Relaxed structures: Fd-3m NdPt2(110) on Im-3m W(110)

1 cell of NdPt2(110) on 6 of W(110), with [1-10] along [1-1-1]; the film is strained by +0.0% and +0.0% in the plane and +0.2% along its normal. The learned potential PET-MAD placed the film on the substrate, for up to three pairs of terminations. DFT then relaxed up to 6 Å on each side of the interface, with the rest of the substrate held and the rest of the film rigid, and the same atoms of each slab alone.

The interface (10 Nd, 20 Pt and 36 W atoms), relaxed in r2SCAN+rVV10:
66
Lattice="-5.4713 0 0 0 -7.7376 0 0 0 40.32" pbc="T T F"
W -4.559 -6.445 7.428
W -1.823 -6.445 7.428
W -5.47 -3.866 7.428
W -2.735 -3.866 7.428
W -3.647 -1.287 7.428
W -0.911 -1.287 7.428
W -5.47 -7.736 9.579
W -2.734 -7.736 9.579
W -3.646 -5.157 9.579
W -0.911 -5.157 9.579
W -4.558 -2.578 9.579
W -1.823 -2.578 9.579
W -4.559 -6.448 11.807
W -1.824 -6.448 11.807
W -2.736 -3.869 11.807
W 0 -3.869 11.807
W -3.647 -1.29 11.807
W -0.912 -1.29 11.807
W -5.469 -7.734 14.035
W -2.732 -7.733 14.04
W -3.647 -5.158 14.044
W -0.912 -5.159 14.046
W -4.562 -2.584 14.04
W -1.825 -2.583 14.036
W -3.647 -1.289 16.235
W -4.571 -6.438 16.303
W -1.821 -6.441 16.27
W -2.722 -3.878 16.303
W -0.002 -3.875 16.27
W -0.911 -1.289 16.292
W -4.51 -2.536 18.399
W -2.784 -0.042 18.399
W -3.646 -5.158 18.523
W -1.795 -2.556 18.523
W -0.027 -0.022 18.523
W -0.911 -5.158 18.557
Pt -2.016 -6.717 20.509
Pt -5.276 -3.6 20.509
Pt -3.645 -1.289 20.68
Nd -4.869 -6.319 21.532
Nd -2.422 -3.997 21.532
Pt -0.909 -1.289 21.509
Pt -2.278 -7.183 23.071
Pt -5.011 -3.134 23.071
Pt -3.643 -5.158 24.344
Nd -2.253 -2.243 24.336
Nd -5.033 -0.337 24.334
Pt -0.907 -5.159 24.366
Pt -2.275 -7.093 25.729
Pt -5.011 -3.224 25.73
Nd -5.01 -6.127 27.102
Nd -2.275 -4.192 27.102
Pt -3.639 -1.291 27.101
Pt -0.91 -1.289 27.102
Pt -2.273 -7.072 28.504
Pt -5.008 -3.246 28.5
Nd -2.267 -2.333 29.794
Nd -5.005 -0.252 29.795
Pt -3.636 -5.151 29.933
Pt -0.898 -5.164 29.932
Pt -2.276 -6.793 31.608
Pt -5.01 -3.521 31.61
Pt -3.633 -1.296 32.26
Pt -0.9 -1.283 32.261
Nd -5.012 -6.335 32.796
Nd -2.272 -3.967 32.807

The strained slab of Fd-3m NdPt2(110) alone (10 Nd and 20 Pt atoms), relaxed in r2SCAN+rVV10:
30
Lattice="-5.4713 0 0 0 -7.7376 0 0 0 25.92" pbc="T T F"
Nd -2.266 -3.686 6.758
Pt -5.001 -3.188 6.985
Pt -2.265 -6.555 7.14
Nd -5.001 -5.925 8.144
Pt -3.63 -1.189 8.285
Pt -0.902 -1.19 8.284
Pt -5.001 -3.176 9.619
Pt -2.265 -7.08 9.684
Nd -2.265 -2.423 10.713
Pt -3.641 -5.173 11.006
Pt -0.889 -5.173 11.007
Nd -5.001 -0.326 10.953
Pt -2.265 -7.096 12.318
Pt -5.001 -3.228 12.319
Nd -5.001 -6.131 13.69
Nd -2.265 -4.196 13.69
Pt -3.63 -1.295 13.69
Pt -0.901 -1.292 13.691
Pt -2.264 -7.076 15.093
Pt -4.999 -3.249 15.088
Nd -2.257 -2.336 16.383
Nd -4.995 -0.256 16.384
Pt -3.626 -5.154 16.521
Pt -0.888 -5.167 16.52
Pt -2.267 -6.796 18.196
Pt -5 -3.524 18.199
Pt -3.623 -1.3 18.849
Pt -0.891 -1.287 18.85
Nd -5.002 -6.338 19.384
Nd -2.262 -3.971 19.396

The interface (10 Nd, 20 Pt and 36 W atoms), relaxed in r2SCAN+rVV10:
66
Lattice="-5.4713 0 0 0 -7.7376 0 0 0 40.32" pbc="T T F"
W -4.559 -6.445 7.122
W -1.823 -6.445 7.122
W -5.47 -3.866 7.122
W -2.735 -3.866 7.122
W -3.647 -1.287 7.122
W -0.911 -1.287 7.122
W -5.47 -7.736 9.273
W -2.734 -7.736 9.273
W -3.646 -5.157 9.273
W -0.911 -5.157 9.273
W -4.558 -2.578 9.273
W -1.823 -2.578 9.273
W -4.559 -6.448 11.501
W -1.824 -6.448 11.501
W -2.736 -3.869 11.501
W 0 -3.869 11.501
W -3.647 -1.29 11.501
W -0.912 -1.29 11.501
W -0.001 -7.736 13.737
W -3.653 -5.161 13.741
W -0.918 -5.158 13.727
W -4.558 -2.579 13.734
W -1.819 -2.583 13.738
W -2.732 -0.003 13.732
W -4.554 -6.433 15.954
W -1.835 -6.439 15.991
W -5.468 -3.876 16.011
W -2.76 -3.892 15.969
W -3.641 -1.284 15.966
W -0.902 -1.29 15.951
W -5.407 -7.69 18.131
W -1.912 -2.627 18.092
W -2.732 -7.703 18.155
W -0.92 -5.154 18.174
W -4.568 -2.598 18.2
W -3.689 -5.183 18.419
Pt -0.948 -1.391 20.056
Pt -2.448 -3.774 20.496
Pt -5.15 -3.834 20.585
Nd -1.11 -6.378 20.993
Nd -3.742 -0.911 21.013
Pt -3.837 -5.667 22.262
Pt -1.107 -2.115 22.508
Nd -3.841 -2.922 23.622
Pt -5.181 -7.727 23.659
Pt -2.434 -7.7 23.666
Nd -1.098 -4.806 23.774
Pt -3.822 -5.803 25.054
Pt -1.091 -1.862 25.128
Nd -1.085 -6.755 26.418
Pt -5.192 -3.852 26.419
Pt -2.45 -3.854 26.418
Nd -3.821 -0.953 26.418
Pt -1.085 -1.879 27.756
Pt -3.821 -5.78 27.851
Nd -3.823 -2.872 29.139
Pt -5.183 -7.722 29.235
Pt -2.459 -7.721 29.233
Nd -1.086 -4.966 29.213
Pt -1.086 -1.952 30.458
Pt -3.819 -6.127 30.976
Pt -5.172 -3.91 31.709
Pt -2.471 -3.91 31.709
Nd -3.82 -1.151 32.233
Nd -1.086 -6.449 32.418
Pt -1.081 -1.556 33.057

The strained slab of Fd-3m NdPt2(110) alone (10 Nd and 20 Pt atoms), relaxed in r2SCAN+rVV10:
30
Lattice="-5.4713 0 0 0 -7.7376 0 0 0 26.88" pbc="T T F"
Pt -1.102 -1.659 6.887
Nd -1.102 -6.703 7.937
Nd -3.838 -1.201 7.866
Pt -5.195 -3.938 8.256
Pt -2.48 -3.937 8.256
Pt -3.837 -6.085 9.059
Pt -1.101 -1.979 9.469
Pt -5.198 -0.011 10.713
Pt -2.47 -0.008 10.713
Nd -1.099 -4.888 10.782
Nd -3.835 -2.902 10.784
Pt -3.836 -5.791 12.051
Pt -1.1 -1.903 12.127
Pt -2.464 -3.869 13.45
Nd -1.099 -6.77 13.45
Pt -5.206 -3.867 13.451
Nd -3.835 -0.967 13.45
Pt -1.098 -1.894 14.789
Pt -3.835 -5.795 14.883
Nd -1.1 -4.981 16.246
Nd -3.837 -2.886 16.171
Pt -5.197 -7.737 16.267
Pt -2.473 -7.736 16.265
Pt -1.1 -1.966 17.49
Pt -3.833 -6.142 18.008
Pt -5.186 -3.924 18.742
Pt -2.485 -3.925 18.741
Nd -3.834 -1.166 19.265
Nd -1.1 -6.464 19.451
Pt -1.095 -1.571 20.09

The interface (10 Nd, 20 Pt and 36 W atoms), relaxed in r2SCAN+rVV10:
66
Lattice="-5.4713 0 0 0 -7.7376 0 0 0 40.32" pbc="T T F"
W -4.559 -6.445 7.27
W -1.823 -6.445 7.27
W -5.47 -3.866 7.27
W -2.735 -3.866 7.27
W -3.647 -1.287 7.27
W -0.911 -1.287 7.27
W -5.47 -7.736 9.421
W -2.734 -7.736 9.421
W -3.646 -5.157 9.421
W -0.911 -5.157 9.421
W -4.558 -2.578 9.421
W -1.823 -2.578 9.421
W -4.559 -6.448 11.649
W -1.824 -6.448 11.649
W -2.736 -3.869 11.649
W 0 -3.869 11.649
W -3.647 -1.29 11.649
W -0.912 -1.29 11.649
W -3.648 -5.159 13.885
W -0.912 -5.159 13.875
W -4.567 -2.576 13.877
W -1.831 -2.575 13.893
W -5.464 -0.005 13.893
W -2.728 -0.004 13.877
W -4.55 -6.456 16.094
W -1.799 -6.46 16.11
W -2.746 -3.862 16.094
W -0.025 -3.858 16.11
W -3.648 -1.29 16.168
W -0.912 -1.29 16.163
W -3.647 -5.159 18.217
W -0.912 -5.159 18.272
W -4.607 -2.571 18.303
W -2.689 -0.01 18.303
W -5.388 -7.66 18.442
W -1.907 -2.658 18.441
Pt -3.647 -1.292 20.508
Pt -0.911 -1.292 20.496
Nd -2.26 -6.262 20.935
Nd -5.033 -4.061 20.934
Pt -5.002 -7.208 22.131
Pt -2.291 -3.115 22.131
Pt -3.647 -5.161 23.495
Pt -0.911 -5.161 23.48
Nd -5.018 -2.227 23.503
Nd -2.273 -0.359 23.503
Pt -5.014 -7.06 24.872
Pt -2.279 -3.261 24.872
Nd -2.278 -6.13 26.195
Nd -5.014 -4.195 26.195
Pt -3.649 -1.292 26.195
Pt -0.907 -1.295 26.194
Pt -5.014 -7.096 27.567
Pt -2.279 -3.227 27.566
Pt -3.643 -5.162 28.936
Pt -0.91 -5.161 28.934
Nd -5.017 -2.357 29.036
Nd -2.283 -0.232 29.033
Pt -5.015 -7.067 30.271
Pt -2.275 -3.261 30.284
Pt -3.649 -1.288 31.606
Pt -0.911 -1.285 31.607
Nd -2.28 -6.356 32.417
Nd -5.018 -3.941 32.44
Pt -5.013 -6.885 32.888
Pt -2.282 -3.406 32.901

The strained slab of Fd-3m NdPt2(110) alone (10 Nd and 20 Pt atoms), relaxed in r2SCAN+rVV10:
30
Lattice="-5.4713 0 0 0 -7.7376 0 0 0 25.6" pbc="T T F"
Nd -2.287 -6.309 6.893
Nd -5.023 -4.022 6.889
Pt -3.655 -1.297 7.232
Pt -0.919 -1.298 7.232
Pt -5.023 -6.881 7.995
Pt -2.288 -3.451 7.994
Pt -3.651 -5.169 9.57
Pt -0.916 -5.163 9.57
Nd -5.021 -2.284 9.686
Nd -2.286 -0.313 9.687
Pt -5.023 -7.088 10.932
Pt -2.287 -3.244 10.932
Nd -2.286 -6.135 12.297
Nd -5.021 -4.2 12.297
Pt -3.657 -1.297 12.298
Pt -0.915 -1.299 12.297
Pt -5.022 -7.101 13.669
Pt -2.286 -3.232 13.668
Pt -3.651 -5.166 15.038
Pt -0.918 -5.166 15.036
Nd -5.024 -2.362 15.138
Nd -2.291 -0.236 15.135
Pt -5.023 -7.072 16.374
Pt -2.283 -3.265 16.386
Pt -3.657 -1.293 17.708
Pt -0.919 -1.29 17.709
Nd -2.288 -6.361 18.519
Nd -5.026 -3.946 18.542
Pt -5.02 -6.89 18.99
Pt -2.289 -3.411 19.003
